Relaxed surfaces of PbBa2O4 (Pbam)

Miller indices refer to the conventional cell with roughly a = 6.5 Å, b = 10.6 Å, c = 3.6 Å. A slab's termination, or an adsorbate's site, needn't be the most stable one. Unless it was free, the lattice is the bulk crystal's, which may come from another functional.

A (101) slab (16 Ba, 32 O and 8 Pb atoms), relaxed in r2SCAN:
56
Lattice="7.4577 0 0 0 10.641 0 0 0 28.6728" pbc="T T F"
O 0.474 3.595 8.426
Ba 4.461 6.981 8.656
Ba 5.371 3.182 8.963
O 1.896 7.27 9.056
O 3.476 4.87 9.343
Pb 1.287 5.27 9.263
O 6.618 6.044 9.801
O 3.441 1.737 9.941
O 6.207 0.48 10.1
Ba 0.001 8.742 10.154
Ba 0.882 1.865 10.421
O 4.727 8.591 10.623
Pb 4.201 0.005 10.762
O 6.134 3.449 11.442
O 1.378 4.848 11.405
O 2.064 10 11.378
Ba 2.741 7.255 11.847
Ba 3.553 3.538 12.041
Pb 6.777 5.407 12.017
O 0.11 7.377 12.41
O 4.364 0.476 12.865
O 4.782 5.953 12.916
O 1.58 1.929 13.03
Ba 5.604 8.727 13.454
Ba 6.414 1.932 13.621
Pb 2.216 10.622 13.583
O 2.957 8.692 14.059
O 7.139 4.8 14.209
O 0.196 10.121 14.463
O 4.378 3.371 14.613
Pb 5.119 5.301 15.09
Ba 0.921 7.253 15.051
Ba 1.732 3.406 15.219
O 5.755 7.25 15.643
O 2.554 0.633 15.757
O 2.972 5.796 15.807
O 7.225 2.056 16.263
Ba 3.782 8.859 16.632
Pb 0.558 0.087 16.656
Ba 4.594 1.935 16.826
O 1.201 8.77 17.231
O 5.271 4.679 17.295
O 5.958 10.169 17.267
Pb 3.134 5.326 17.911
O 2.608 3.27 18.049
Ba 6.454 7.186 18.252
Ba 7.334 3.422 18.519
O 1.128 5.8 18.573
O 3.894 7.058 18.732
O 0.718 0.724 18.872
O 3.859 10.191 19.33
Pb 6.048 10.591 19.41
O 5.439 1.95 19.617
Ba 1.964 8.502 19.71
Ba 2.874 1.66 20.017
O 6.861 8.916 20.247

A (111) slab (16 Ba, 32 O and 8 Pb atoms), relaxed in r2SCAN:
56
Lattice="7.4577 0 0 1.7399 11.0986 0 0 0 26.9465" pbc="T T F"
O 0.456 2.235 8.058
Ba 1.574 7.697 8.159
Ba 5.352 1.794 8.515
O 6.528 7.287 8.657
O 8.01 9.779 8.956
O 5.225 11.095 8.985
O 3.445 3.244 9.311
Pb 1.306 3.586 9.35
Ba 4.594 5.602 9.315
Pb 5.913 9.186 9.295
Ba 0.898 0.043 9.514
O 1.828 5.645 9.616
O 3.747 8.394 9.618
O 6.661 4.117 10.132
O 6.135 1.192 10.92
O 1.4 2.549 11.282
Ba 7.377 6.575 11.294
Ba 3.563 1.1 11.546
O 6.053 9.034 11.45
O 4.718 6.37 11.816
Pb 6.785 2.895 12.032
Pb 3.953 8.355 11.984
O 3.314 10.375 12.028
Ba 2.746 4.729 12.381
Ba 8.147 10.2 12.544
O 1.947 7.594 12.673
O 4.783 3.173 13.028
O 7.555 4.627 13.034
O 4.379 0.197 13.912
O 7.151 1.651 13.918
O 4.269 8.328 14.274
Ba 5.527 5.723 14.402
Ba 1.73 0.095 14.566
Pb 5.149 1.929 14.915
O 2.902 5.548 14.918
Pb 2.263 7.568 14.962
O 1.498 9.553 15.131
Ba 0.913 3.724 15.4
O 7.621 6.889 15.496
O 3.076 2.275 15.664
Ba 6.297 9.348 15.652
O 5.799 3.632 16.026
O 5.273 0.707 16.814
O 2.469 7.529 17.329
O 4.388 10.278 17.33
Ba 3.578 4.781 17.432
Pb 3.17 1.238 17.597
O 1.031 1.58 17.635
Ba 1.622 10.321 17.631
Pb 7.761 6.737 17.651
O 0.991 4.828 17.961
O 5.664 6.143 17.99
O 7.146 8.636 18.29
Ba 6.582 3.03 18.431
Ba 4.643 8.226 18.787
O 4.02 2.589 18.888

A (011) slab (12 Ba, 24 O and 6 Pb atoms), relaxed in r2SCAN:
42
Lattice="6.5301 0 0 0 11.2342 0 0 0 25.5823" pbc="T T F"
O 0.774 8.435 7.832
Ba 0.499 2.858 7.954
O 5.952 0.656 8.919
O 5.054 3.916 8.898
O 1.731 5.047 8.948
Ba 6.059 6.298 9.046
Pb 0.059 9.955 8.958
Ba 2.734 7.677 9.519
O 2.27 2.15 9.604
O 5.031 8.984 10.033
Pb 3.263 3.984 10.129
Ba 3.728 0.272 10.583
O 1.466 10.002 10.571
O 4.032 5.872 10.86
O 0.812 7.15 11.237
Ba 0.43 1.584 11.426
O 4.589 2.772 11.748
O 1.886 3.888 12.143
Pb 6.508 8.879 12.125
Ba 6.038 5.123 12.482
O 5.656 10.765 12.528
O 2.391 0.889 13.054
Ba 2.772 6.531 13.1
O 5.152 7.766 13.44
Pb 3.243 2.775 13.457
O 1.324 8.882 13.834
Ba 3.695 10.07 14.156
O 4.077 4.504 14.346
O 0.767 5.782 14.723
Ba 0.462 0.147 14.999
O 4.731 1.652 15.011
O 1.766 2.67 15.55
Pb 6.528 7.67 15.453
O 5.535 9.504 15.978
Ba 5.999 3.977 16.063
Ba 2.793 5.356 16.536
Pb 3.324 1.699 16.624
O 4.996 6.607 16.635
O 1.789 7.737 16.684
O 2.687 10.998 16.663
Ba 3.764 8.796 17.628
O 4.039 3.219 17.75

A (001) slab (12 Ba, 24 O and 6 Pb atoms), relaxed in r2SCAN:
42
Lattice="6.5301 0 0 0 10.641 0 0 0 26.6064" pbc="T T F"
O 5.861 1.838 7.866
O 0.669 8.803 7.866
Pb 0 0 8.354
Ba 3.818 1.992 9.609
Ba 0.499 3.526 9.609
Ba 6.031 7.115 9.609
Ba 2.712 8.649 9.609
O 1.504 0.556 9.8
O 5.027 10.086 9.8
O 4.851 4.684 10.024
O 1.679 5.957 10.024
O 5.701 1.932 11.418
O 2.43 3.32 11.446
Pb 3.265 5.321 11.416
O 4.1 7.321 11.446
O 0.829 8.709 11.418
Pb 0 0 11.675
O 1.362 0.549 13.31
Ba 3.691 1.89 13.334
Ba 0.426 3.43 13.272
O 4.627 4.771 13.297
O 1.903 5.87 13.297
Ba 6.104 7.211 13.272
Ba 2.839 8.751 13.334
O 5.168 10.092 13.31
Pb 3.265 5.321 14.931
Pb 0 0 15.19
O 5.695 2.001 15.16
O 2.436 3.389 15.188
O 4.094 7.252 15.188
O 0.835 8.64 15.16
O 1.586 0.637 16.582
O 4.944 10.004 16.582
O 4.769 4.765 16.806
O 1.762 5.876 16.806
Ba 3.764 1.794 16.998
Ba 0.553 3.329 16.997
Ba 5.977 7.312 16.997
Ba 2.766 8.847 16.998
Pb 3.265 5.321 18.253
O 2.596 3.483 18.74
O 3.934 7.158 18.74
